Relaxed structures: amorphous SiO2/HfO2 with an oxide layer of 50% Mg and 50% Ta

Each slab has the added oxide between SiO2 below and HfO2 above. Learned potentials melted, quenched and relaxed it. DFT then relaxed only its middle, for up to 12 steps.

A slab (Hf24Mg4O110Si24Ta4), relaxed in r2SCAN:
166
Lattice="10.5 0 0 0 10.5 0 0 0 29" pbc="T T F"
O 4.412 6.795 5.414
O 7.144 5.593 5.515
O 6.762 8.245 5.554
O 9.366 8.758 5.562
O 7.743 0.365 5.748
O 1.712 7.989 5.744
Si 6.051 6.814 5.929
O 9.973 4.476 5.997
O 1.966 5.513 5.95
Si 2.872 6.86 6.135
Si 7.913 9.271 6.143
O 7.751 3.126 6.293
Si 8.308 4.665 6.319
O 5.55 1.588 6.424
Si 0.274 8.526 6.382
Si 7.18 1.645 6.623
Si 0.908 4.649 6.856
O 0.64 10.018 6.873
O 3.124 0.401 6.974
O 1.903 3.441 7.379
Si 4.538 0.977 7.542
O 5.881 6.712 7.541
O 10.245 7.582 7.582
O 8.402 5.485 7.716
O 3.268 7.054 7.712
Si 1.796 0.036 7.844
O 7.734 9.245 7.791
O 4.245 4.676 7.917
O 7.498 1.3 8.201
O 0.429 5.288 8.288
Si 4.544 6.226 8.299
Si 3.195 3.532 8.391
Si 9.655 6.299 8.367
O 5.365 10.351 8.392
O 4.045 2.17 8.5
O 1.057 1.199 8.739
Si 6.973 10.341 8.75
O 2.264 9.379 8.89
O 9.077 6.637 9.813
O 4.835 6.391 9.886
O 2.814 3.835 9.958
Si 0.391 1.173 10.214
O 7.534 10.394 10.25
O 9.418 1.75 10.474
Si 1.815 9.197 10.477
O 6.574 8.25 10.649
O 8.614 4.144 10.694
O 0.489 10.154 10.688
O 1.035 7.785 10.897
Si 5.856 6.878 11.033
Si 8.624 5.706 11.067
O 1.319 2.039 11.173
Si 2.521 3.065 11.351
Si 7.595 9.266 11.387
O 3.008 9.58 11.432
O 7.064 5.903 11.455
Si 8.785 2.775 11.562
O 9.037 8.697 11.787
Si 10.37 7.773 12.04
O 3.654 2.236 12.131
O 9.686 6.272 12.185
O 7.522 2.105 12.336
O 5.056 7.171 12.39
O 1.942 4.122 12.482
O 9.83 3.306 12.674
Mg 3.665 0.241 12.762
O 6.954 9.838 12.78
Si 0.668 3.751 13.416
O 2.717 6.852 13.443
O 0.576 8.324 13.441
Si 4.271 6.518 13.588
Ta 6.982 0.891 13.859
O 5.174 1.35 13.948
Mg 4.062 2.995 13.88
O 4.594 4.937 13.854
Si 2.055 8.14 14.201
O 0.346 5.067 14.329
O 3.181 9.343 14.317
O 0.999 2.454 14.367
O 8.704 1.474 14.549
O 4.783 7.014 15.091
Ta 10.206 1.724 15.636
O 0.179 10.482 15.571
O 6.814 10.472 15.571
O 3.313 3.677 15.678
O 8.521 3.916 15.654
O 1.586 7.647 15.68
Mg 4.758 8.965 15.736
O 8.936 6.961 15.84
Ta 4.673 5.072 15.904
Ta 9.798 5.237 15.88
Mg 10.213 8.582 15.895
O 5.975 3.821 16.074
O 0.331 3.633 16.629
O 8.812 1.728 17.207
O 3.266 5.47 17.343
O 0.482 5.934 17.406
O 5.774 5.963 17.358
O 6.114 8.794 17.4
O 3.483 8.94 17.354
O 8.71 8.94 17.424
O 0.965 1.564 17.47
O 3.432 1.686 17.498
Hf 2.26 3.391 17.468
Hf 7.534 3.421 17.481
Hf 7.393 0.051 17.63
O 6.278 1.788 17.668
O 8.41 5.314 17.714
Hf 7.574 7.192 17.728
O 0.885 8.947 17.694
Hf 2.109 7.229 17.753
Hf 2.29 0.041 17.982
Hf 4.841 1.913 19.038
Hf 10.109 1.864 19.031
O 3.705 3.656 19.025
Hf 10.009 5.312 19.101
Hf 4.795 5.436 19.085
Hf 4.883 8.839 19.062
Hf 9.998 8.937 19.126
O 8.934 0.197 19.215
O 8.927 3.467 19.161
O 3.667 7.17 19.218
O 6.215 3.771 19.34
O 8.95 7.173 19.252
O 3.734 0.074 19.387
O 1.006 3.675 19.354
O 6.271 10.487 19.435
O 1.016 7.108 19.523
O 6.289 7.165 19.501
O 1.011 0.151 19.569
O 10.381 1.89 21.143
O 10.38 5.389 21.143
O 10.38 8.89 21.143
O 5.127 1.892 21.167
O 5.126 5.391 21.166
O 5.126 8.89 21.167
O 2.408 5.386 21.349
O 2.409 1.884 21.352
O 7.654 1.893 21.351
O 7.653 5.391 21.351
O 2.409 8.886 21.352
O 7.651 8.892 21.353
Hf 1.295 0.135 21.631
Hf 6.539 0.142 21.648
Hf 1.294 3.635 21.628
Hf 6.539 3.641 21.649
Hf 1.294 7.136 21.628
Hf 6.539 7.14 21.648
Hf 3.874 1.885 22.75
Hf 9.131 1.89 22.731
Hf 3.873 5.385 22.748
Hf 9.131 5.389 22.73
Hf 3.874 8.885 22.75
Hf 9.13 8.889 22.73
O 5.169 0.139 23.122
O 10.422 0.14 23.098
O 5.17 3.639 23.124
O 10.425 3.637 23.099
O 5.17 7.136 23.123
O 10.424 7.14 23.097
O 2.726 0.135 23.171
O 7.983 0.143 23.166
O 2.726 3.635 23.166
O 7.985 3.642 23.167
O 2.726 7.135 23.166
O 7.984 7.14 23.165

A slab (Hf24Mg4O110Si24Ta4), relaxed in r2SCAN:
166
Lattice="10.5 0 0 0 10.5 0 0 0 29" pbc="T T F"
O 4.008 6.889 5.342
O 0.987 2.714 5.48
O 1.86 5.415 5.468
O 1.375 8.033 5.525
O 0.278 0.039 5.672
O 5.607 4.732 5.712
O 6.736 7.254 5.726
Si 2.464 6.873 5.938
O 9.162 8.438 5.88
Si 5.41 6.345 6.036
O 5.872 1.86 6.063
Si 0.933 4.253 6.101
O 9.908 4.815 6.207
Si 0.179 8.973 6.178
Si 1.073 1.298 6.331
O 6.916 9.828 6.325
Si 6.163 3.413 6.529
O 7.766 3.491 6.548
Si 7.649 8.38 6.517
O 2.594 0.757 6.552
Si 6.219 0.589 7.06
Si 8.824 4.387 7.347
O 1.383 4.031 7.631
O 5.21 6.527 7.634
O 2.664 7.051 7.558
O 4.829 0.07 7.756
O 0.377 8.959 7.777
O 0.527 1.597 7.861
Si 3.307 0.58 8.007
O 5.564 3.476 8.03
O 8.032 5.595 8.027
O 7.77 8.082 8.128
O 7.292 1.156 8.172
Si 3.836 6.4 8.485
O 3.392 2.081 8.63
Si 0.557 3.048 8.609
O 9.531 3.603 8.587
O 3.46 4.846 8.608
Si 4.21 3.451 8.893
O 2.446 10.055 8.97
Si 7.836 6.829 9.121
Si 1.091 9.219 9.178
Si 7.274 0.885 9.793
O 3.926 7.157 9.877
O 1.439 7.871 10.002
O 1.104 3.045 10.127
O 6.563 6.492 10.07
O 10.45 9.902 10.097
O 5.722 0.862 10.25
O 8.937 7.474 10.208
O 7.904 9.965 10.25
O 4.631 3.251 10.435
O 7.984 2.099 10.623
Si 9.172 9.062 10.689
Si 2.742 7.569 10.904
Si 4.974 1.89 11.254
O 7.27 4.536 11.468
Si 6.307 5.823 11.534
O 3.267 8.81 11.745
Si 1.194 3.068 11.776
O 3.755 1.069 11.887
Si 7.461 2.987 11.891
O 4.791 5.424 11.902
O 2.364 6.327 11.866
O 2.668 3.721 12.202
O 9.486 8.975 12.274
O 6.042 2.373 12.384
O 0.193 4.217 12.37
O 0.857 1.693 12.464
Si 3.303 5.169 12.485
O 6.739 6.863 12.72
Mg 0.209 10.486 12.979
O 8.506 2.994 13.097
Mg 8.762 7.301 13.092
O 5.621 9.546 13.085
Ta 3.806 10.079 13.099
Si 9.57 4.162 13.529
O 1.937 9.938 13.801
O 9.082 5.618 13.866
O 3.442 5.433 14.103
Hf 5.915 7.964 14.246
O 4.314 0.875 14.513
O 7.965 8.411 14.565
O 3.903 8.547 14.71
O 9.862 0.339 14.863
O 10.038 3.502 15.004
Mg 0.541 1.821 15.646
O 2.135 3.258 15.557
O 0.313 8.386 15.593
Hf 2.182 9.194 15.669
Ta 8.995 9.448 15.734
Hf 3.66 1.903 15.936
Ta 3.027 4.902 15.854
O 7.266 3.861 15.978
O 5.971 7.14 16.027
O 4.554 3.739 16.198
O 2.094 0.632 16.258
O 1.575 6.008 16.311
O 7.443 10.271 16.501
Ta 8.925 3.817 16.569
O 9.769 2.168 17.259
O 9.475 5.47 17.442
O 3.97 5.774 17.501
O 9.432 8.726 17.54
O 4.763 1.557 17.63
Hf 0.473 7.139 17.59
O 4.489 9.099 17.632
Mg 5.975 3.966 17.659
O 1.909 8.583 17.716
Hf 5.521 7.194 17.918
Hf 6.032 10.44 18.004
O 7.828 3.443 18.423
O 2.438 3.496 18.577
O 6.732 5.734 18.598
O 6.805 8.607 18.72
O 7.57 0.574 19.119
O 1.518 6.354 19.087
Hf 9.089 1.947 19.198
Hf 3.193 9.181 19.233
O 2.29 0.411 19.271
Hf 3.499 1.974 19.3
Hf 3.131 5.281 19.297
Hf 8.555 5.32 19.305
Hf 8.636 9.155 19.323
O 9.493 7.196 19.616
O 4.306 7.21 19.695
O 4.788 0.115 19.776
O 9.963 0.171 19.766
O 4.714 3.706 19.754
O 9.863 3.751 19.825
O 3.425 1.943 21.41
O 8.675 1.946 21.398
O 3.425 5.442 21.41
O 8.679 5.448 21.395
O 3.421 8.95 21.41
O 8.675 8.957 21.395
O 0.707 1.947 21.601
O 5.953 1.944 21.604
O 0.707 5.445 21.597
O 5.953 5.447 21.596
O 0.704 8.949 21.603
O 5.951 8.947 21.597
Hf 4.836 0.196 21.893
Hf 10.09 0.199 21.883
Hf 4.839 3.695 21.89
Hf 10.092 3.695 21.881
Hf 4.838 7.196 21.89
Hf 10.094 7.196 21.879
Hf 2.176 1.944 22.996
Hf 7.43 1.945 22.986
Hf 2.175 5.442 22.994
Hf 7.429 5.447 22.98
Hf 2.174 8.946 22.996
Hf 7.428 8.947 22.982
O 8.726 7.199 23.348
O 1.029 0.197 23.417
O 3.472 0.195 23.371
O 6.283 0.194 23.415
O 8.724 0.199 23.359
O 1.028 3.696 23.417
O 3.473 3.692 23.366
O 6.284 3.7 23.411
O 8.723 3.698 23.351
O 1.031 7.194 23.412
O 3.473 7.195 23.366
O 6.285 7.198 23.41

A slab (Hf24Mg4O110Si24Ta4), relaxed in r2SCAN:
166
Lattice="10.5 0 0 0 10.5 0 0 0 29" pbc="T T F"
O 7.545 0.778 5.324
O 10.329 0.141 5.44
O 1.851 8.677 5.552
O 4.796 1.503 5.668
O 2.276 0.732 5.818
O 6.737 3.185 5.836
O 2.401 5.958 5.77
O 8.548 8.969 6.047
Si 8.825 0.057 6.052
Si 6.364 1.635 6.081
O 4.416 7.71 6.053
Si 1.202 10.078 6.145
O 6.147 5.694 6.248
Si 2.773 7.508 6.205
O 2.776 3.269 6.328
Si 3.366 1.736 6.435
Si 2.027 4.667 6.737
O 0.393 4.509 6.784
Si 6.69 4.343 6.948
O 9.346 6.672 6.988
Si 5.548 6.995 7.009
Si 8.456 7.984 7.313
O 8.212 4.478 7.491
O 6.854 7.806 7.521
O 8.913 0.657 7.584
Si 9.656 5.201 7.599
O 6.475 1.238 7.663
O 0.888 9.844 7.736
O 2.497 7.604 7.805
O 3.584 1.217 7.95
O 5.593 3.934 8.091
O 2.55 5.073 8.226
O 4.798 6.534 8.37
Si 7.773 1.135 8.646
O 9.142 8.653 8.617
Si 3.217 6.475 8.716
Si 0.05 9.358 9.038
O 10.115 5.268 9.147
O 7.832 2.61 9.204
Si 3.055 1.774 9.457
Si 6.643 3.683 9.512
O 1.419 2.044 9.621
O 7.604 0.045 9.806
O 3.611 3.268 9.902
O 7.56 4.98 9.941
O 3.137 6.114 10.303
Si 9.142 4.961 10.438
O 3.59 0.658 10.493
O 0.514 9.504 10.466
O 9.68 3.467 10.777
Si 0.654 2.811 10.891
O 5.982 3.201 10.885
Si 3.097 4.489 10.871
O 4.3 8.571 11.175
O 1.615 4.062 11.316
Si 7.374 10.286 11.407
Si 4.312 10.107 11.516
O 9.235 5.999 11.645
Mg 4.633 6.801 11.737
O 5.837 0.165 11.764
O 7.678 8.749 11.815
O 0.429 1.705 12.014
O 4.079 4.837 12.097
O 8.402 0.769 12.164
O 6.377 6.065 12.385
Hf 5.987 4.081 12.642
Hf 8.106 7.154 12.833
Si 9.82 0.976 12.922
O 3.507 10.348 12.977
O 0.061 10.111 13.281
O 7.686 3.768 13.685
O 4.898 2.966 13.951
Mg 3.288 1.726 14.061
O 1.694 2.821 14.099
O 9.633 7.859 14.185
O 9.438 1.733 14.307
Si 3.268 9.368 14.32
O 4.492 8.295 14.449
O 1.826 8.617 14.397
Si 0.231 9.044 14.46
O 7.104 7.303 14.591
Ta 8.417 3.008 15.282
O 3.285 0.076 15.389
Si 5.815 7.908 15.398
O 6.884 1.754 15.583
O 10.071 4.026 15.599
Ta 1.463 3.528 15.737
Hf 5.343 3.011 15.925
O 2.59 5.058 15.855
Mg 8.477 8.508 15.881
O 10.207 9.7 15.87
O 6.551 9.206 16.003
O 3.303 2.522 16.085
O 6.936 4.281 16.151
O 5.384 6.753 16.457
Mg 6.605 0.334 17.114
O 1.172 2.005 17.148
O 8.858 2.178 17.213
Hf 3.155 0.827 17.321
O 8.94 7.277 17.422
O 5.117 1.668 17.494
O 4.797 4.344 17.619
Hf 10.131 0.506 17.661
Hf 6.525 5.588 17.747
O 8.35 9.981 17.734
O 1.116 4.523 17.788
Hf 2.999 5.583 17.788
O 4.568 9.71 17.755
O 1.541 10.07 17.839
O 1.371 6.988 17.926
O 8.478 4.873 18.05
Ta 10.127 5.933 18.289
O 3.934 7.047 18.779
O 6.597 7.35 18.848
O 3.1 1.935 19.113
Hf 8.469 3.045 19.101
Hf 8.309 8.512 19.12
Hf 5.028 2.941 19.217
Hf 1.356 3.033 19.202
Hf 1.372 8.597 19.183
Ta 4.928 8.608 19.187
O 6.801 2.024 19.309
O 10.174 1.856 19.352
O 10.149 9.682 19.512
O 2.994 4.493 19.572
O 6.441 4.538 19.579
O 10.18 4.467 19.715
O 10.014 7.135 19.691
O 6.578 9.639 19.696
O 3.146 9.42 19.778
O 1.359 3.288 21.307
O 4.86 3.287 21.304
O 8.362 3.289 21.302
O 1.352 8.539 21.299
O 4.861 8.537 21.299
O 8.371 8.539 21.299
O 1.359 0.566 21.494
O 4.86 0.563 21.495
O 8.362 0.566 21.491
O 1.357 5.813 21.495
O 4.858 5.812 21.496
O 8.359 5.815 21.491
Hf 3.106 4.698 21.789
Hf 6.61 4.699 21.786
Hf 10.107 4.697 21.787
Hf 10.11 9.947 21.785
Hf 3.107 9.952 21.783
Hf 6.612 9.95 21.781
Hf 1.359 2.032 22.889
Hf 4.86 2.034 22.886
Hf 8.362 2.033 22.885
Hf 1.356 7.286 22.884
Hf 4.859 7.285 22.883
Hf 8.361 7.285 22.882
O 3.109 0.886 23.31
O 6.611 0.885 23.309
O 10.11 0.882 23.312
O 3.11 3.328 23.262
O 6.611 3.327 23.257
O 10.105 3.325 23.261
O 3.108 6.138 23.311
O 6.61 6.137 23.31
O 10.107 6.133 23.311
O 3.106 8.578 23.251
O 6.612 8.577 23.251
O 10.11 8.576 23.262

A slab (Hf24Mg4O110Si24Ta4), relaxed in r2SCAN:
166
Lattice="10.5 0 0 0 10.5 0 0 0 29" pbc="T T F"
O 3.939 5.173 5.336
O 6.318 6.711 5.313
O 8.316 8.392 5.492
O 9.181 1.003 5.633
O 1.421 1.264 5.567
O 1.202 4.577 5.631
O 3.978 0.631 5.768
O 8.992 4.563 5.83
O 10.44 6.802 5.839
O 5.67 9.144 5.8
O 0.269 9.429 5.768
O 6.534 1.057 5.992
Si 5.37 5.598 6.005
Si 6.825 8.054 6.074
Si 0.126 0.5 6.15
O 6.305 4.277 6.161
Si 2.709 4.539 6.224
Si 9.786 8.22 6.198
Si 10.389 5.257 6.312
Si 5.329 0.082 6.442
Si 2.78 1.459 6.436
O 3.137 3.019 6.521
Si 7.97 1.132 6.715
Si 7.769 4.099 6.819
O 8.038 2.604 7.35
O 4.993 6.322 7.405
O 2.613 5.385 7.608
O 7.034 8.044 7.703
O 0.086 0.824 7.763
O 9.595 8.329 7.813
O 8.042 10.459 7.826
O 2.591 0.856 7.937
O 10.423 5.112 7.947
O 5.168 0.045 8.065
O 7.86 4.992 8.169
Si 3.793 6.082 8.448
Si 8.206 8.943 8.392
Si 1.27 0.757 8.864
Si 9.235 4.966 9.039
O 3.22 7.411 9.169
Si 5.02 0.249 9.673
O 4.478 5.2 9.65
O 1.221 9.895 9.687
O 1.446 2.005 9.898
O 9.238 6.338 9.894
O 8.004 8.624 9.955
O 6.536 0.42 10.226
O 4.064 1.466 10.212
O 9.35 3.818 10.173
O 4.41 9.411 10.326
Si 3.559 8.088 10.614
O 6.758 6.208 10.709
Si 8.089 7.136 10.662
Si 2.666 1.843 10.991
Si 5.234 5.761 10.981
O 8.682 1.602 11.198
Si 1.363 9.751 11.304
O 4.428 7.057 11.497
O 2.25 8.419 11.504
Si 7.353 0.767 11.579
Si 9.193 3.092 11.634
O 2.837 3.214 11.818
O 10.368 9.582 11.828
O 2.165 0.553 11.879
O 5.079 4.603 12.125
O 8.575 7.509 12.138
O 6.343 1.432 12.606
O 10.49 3.149 12.618
Si 9.134 8.931 12.631
O 7.897 10.01 12.556
O 8.152 3.687 12.762
Si 3.705 4.043 12.903
Mg 6.379 3.244 13.378
O 2.931 5.182 13.744
O 4.42 2.989 13.884
O 9.715 8.639 14.078
Mg 6.501 0.13 14.151
Ta 9.764 3.93 14.339
O 9.291 5.626 14.341
O 5.904 8.887 14.561
O 6.137 5.647 14.906
O 6.434 1.923 15.142
O 0.919 4.121 15.218
Ta 2.275 5.471 15.567
O 1.012 6.901 15.607
O 3.95 0.644 15.728
Ta 4.708 2.259 15.71
Mg 7.828 5.418 15.726
Hf 5.775 7.399 15.694
Ta 0.03 8.648 15.756
O 1.408 9.757 15.764
O 8.711 3.521 15.92
O 3.69 6.782 16.087
O 3.415 3.749 16.171
O 9.181 10.064 16.158
O 7.824 7.325 16.437
Mg 2.7 10.486 17.042
O 5.069 2.382 17.661
O 2.109 5.319 17.659
O 5.248 8.16 17.671
O 7.402 5.122 17.777
O 10.269 8.357 17.767
O 10.136 1.895 17.874
Hf 9.045 0.07 17.979
O 9.852 5.274 17.982
Hf 8.698 3.463 18.091
O 7.615 1.437 18.228
O 2.456 1.595 18.248
Hf 3.416 3.599 18.231
O 4.628 5.268 18.179
Hf 8.597 6.969 18.217
Hf 3.531 7.052 18.177
O 2.529 8.956 18.314
O 7.878 9.118 18.754
Hf 6.013 1.844 19.392
Hf 0.89 1.921 19.418
Hf 6.151 5.175 19.44
Hf 0.791 5.283 19.393
Hf 6.061 8.654 19.438
Hf 0.94 8.549 19.456
O 7.289 3.472 19.639
O 1.992 3.661 19.676
O 2.058 6.866 19.663
O 7.234 6.878 19.678
O 10.453 10.463 19.699
O 5.208 -0.001 19.831
O 4.729 3.422 19.946
O 9.99 3.502 19.872
O 10.031 7.017 19.934
O 4.721 7.091 19.954
O 0.739 1.733 21.571
O 5.99 1.734 21.573
O 0.74 5.242 21.569
O 5.99 5.239 21.573
O 0.741 8.74 21.57
O 5.99 8.74 21.573
O 3.462 1.743 21.767
O 8.712 1.744 21.767
O 3.463 5.242 21.768
O 8.711 5.243 21.765
O 3.462 8.742 21.766
O 8.714 8.741 21.766
Hf 4.577 3.493 22.059
Hf 9.825 3.494 22.056
Hf 4.577 6.994 22.056
Hf 9.828 6.992 22.054
Hf 4.578 10.492 22.056
Hf 9.828 10.493 22.054
Hf 1.992 1.74 23.155
Hf 7.242 1.74 23.157
Hf 1.991 5.242 23.155
Hf 7.242 5.242 23.157
Hf 1.992 8.741 23.155
Hf 7.244 8.741 23.157
O 0.699 3.494 23.525
O 5.949 3.491 23.531
O 0.698 6.994 23.527
O 5.949 6.995 23.529
O 0.698 10.492 23.527
O 5.95 10.493 23.529
O 3.139 3.491 23.583
O 8.39 3.493 23.583
O 3.139 6.991 23.581
O 8.391 6.99 23.581
O 3.139 10.492 23.58
O 8.39 10.491 23.579

A slab (Hf24Mg4O110Si24Ta4), relaxed in r2SCAN:
166
Lattice="10.5 0 0 0 10.5 0 0 0 29" pbc="T T F"
O 1.486 5.811 5.21
O 1.448 0.438 5.504
O 2.027 2.975 5.466
O 0.643 8.482 5.567
O 9.312 0.175 5.885
O 3.98 1.221 5.881
Si 1.259 4.335 5.923
O 6.756 0.891 6.047
O 10.128 4.132 5.963
Si 1.515 7.2 6.119
O 5.111 9.277 6.128
Si 0.287 9.986 6.126
Si 2.407 1.551 6.2
O 3.102 7.544 6.333
Si 5.26 0.381 6.452
Si 8.188 0.898 6.859
Si 4.492 8.036 7.011
O 7.865 5.227 7.14
O 8.543 2.497 7.186
Si 9.067 4.085 7.218
O 5.612 6.841 7.207
O 1.867 4.511 7.427
O 0.76 6.857 7.525
O 0.387 9.993 7.749
O 2.063 1.444 7.83
Si 6.961 6.324 8.005
O 5.217 0.581 8.053
O 8.077 10.421 8.204
Si 0.943 5.465 8.347
O 7.754 7.709 8.438
O 10.018 4.666 8.469
O 4.125 8.691 8.468
Si 0.948 0.635 8.75
Si 7.726 9.156 9.188
Si 4.861 9.972 9.161
O 10.358 1.769 9.308
O 6.667 5.387 9.307
O 1.587 5.871 9.78
O 6.259 9.458 9.787
O 1.377 10.412 10.089
O 8.624 3.661 10.429
O 3.929 10.406 10.354
O 8.673 8.844 10.465
Si 9.577 2.326 10.633
Si 7.472 4.829 10.609
O 2.427 8.237 10.976
Si 2.564 9.835 10.993
O 8.44 1.209 11.057
Si 1.551 6.854 11.095
O 8.189 6.147 11.203
O 0.011 7.261 11.327
O 6.288 4.215 11.546
Si 8.94 7.586 11.461
O 4.476 2.132 11.807
O 0.171 2.485 11.867
O 2.561 0.128 12.403
O 2.146 6.112 12.387
Si 5.569 3.126 12.494
Si 7.872 1.106 12.556
Si 3.513 1.336 12.908
O 8.55 7.895 12.986
O 7.361 10.19 13.034
O 6.751 2.181 13.083
O 8.995 1.779 13.528
Si 0.03 2.393 13.523
O 2.586 2.585 13.465
O 4.913 3.787 13.817
O 4.461 0.884 14.113
O 0.029 3.886 14.173
Mg 9.296 6.564 14.19
Ta 2.293 6.614 14.27
O 0.566 7.385 14.309
O 3.592 7.817 14.4
Si 3.464 3.483 14.53
Ta 7.538 8.98 14.594
O 0.598 1.433 14.717
O 6.382 7.607 14.731
O 2.818 4.883 14.815
Mg 7.77 1.884 15.18
O 8.711 0.133 15.492
O 8.92 8.044 15.55
O 0.944 9.497 15.702
O 6.224 9.946 15.691
Si 10.23 4.127 15.827
O 9.789 5.672 15.807
Mg 4.83 8.373 15.819
O 3.585 2.676 15.937
Hf 4.842 0.92 16.073
O 8.95 3.127 16.085
Ta 10.413 0.435 16.261
O 1.865 6.672 16.331
Ta 0.2 7.792 16.379
O 3.651 9.892 16.504
O 6.536 1.99 16.716
O 1.006 3.767 16.78
O 9.966 9.413 17.584
O 1.335 1.05 17.66
Hf 2.55 2.951 17.849
O 4.394 7.814 17.845
O 9.146 1.241 17.942
O 6.625 4.745 17.932
O 9.825 7.106 17.944
Hf 7.879 2.993 18.043
O 3.651 4.66 18.015
O 3.943 1.341 18.054
O 7.168 8.09 18.135
O 1.657 8.276 18.143
O 9.155 4.57 18.181
Hf 2.822 6.522 18.235
Mg 8.066 9.882 18.241
Hf 2.704 10.012 18.279
Hf 7.923 6.28 18.456
O 6.369 10.2 19.219
O 1.184 2.958 19.408
Hf 10.467 1.19 19.529
O 6.445 2.794 19.508
Hf 5.215 4.648 19.495
O 1.292 6.105 19.457
Hf 5.548 8.193 19.46
Hf 0.026 8.326 19.512
Hf 10.49 4.623 19.634
Hf 5.217 1.243 19.651
O 1.205 10.076 19.793
O 6.45 6.358 19.872
O 3.94 9.838 19.91
O 9.143 2.83 20.019
O 3.916 2.978 20.017
O 3.959 6.416 19.981
O 9.16 9.849 20.002
O 9.172 6.403 20.104
O 5.073 1.148 21.666
O 10.32 1.158 21.654
O 5.077 4.651 21.664
O 10.322 4.655 21.658
O 5.077 8.143 21.669
O 10.324 8.152 21.659
O 2.546 1.143 21.85
O 7.792 1.158 21.858
O 2.547 4.643 21.852
O 7.795 4.66 21.863
O 2.551 8.142 21.857
O 7.795 8.155 21.861
Hf 3.663 2.895 22.144
Hf 8.908 2.908 22.143
Hf 3.665 6.391 22.147
Hf 8.91 6.407 22.147
Hf 3.663 9.894 22.149
Hf 8.908 9.907 22.141
Hf 1.073 1.146 23.238
Hf 1.074 4.643 23.242
Hf 1.075 8.144 23.243
Hf 6.324 1.153 23.252
Hf 6.324 4.653 23.254
Hf 6.326 8.15 23.256
O 5.03 2.903 23.621
O 10.28 2.903 23.614
O 5.027 6.395 23.629
O 10.278 6.401 23.62
O 5.027 9.9 23.628
O 10.277 9.907 23.612
O 2.222 2.892 23.665
O 7.473 2.904 23.674
O 2.219 6.391 23.666
O 7.472 6.407 23.68
O 2.218 9.893 23.666
O 7.47 9.904 23.671
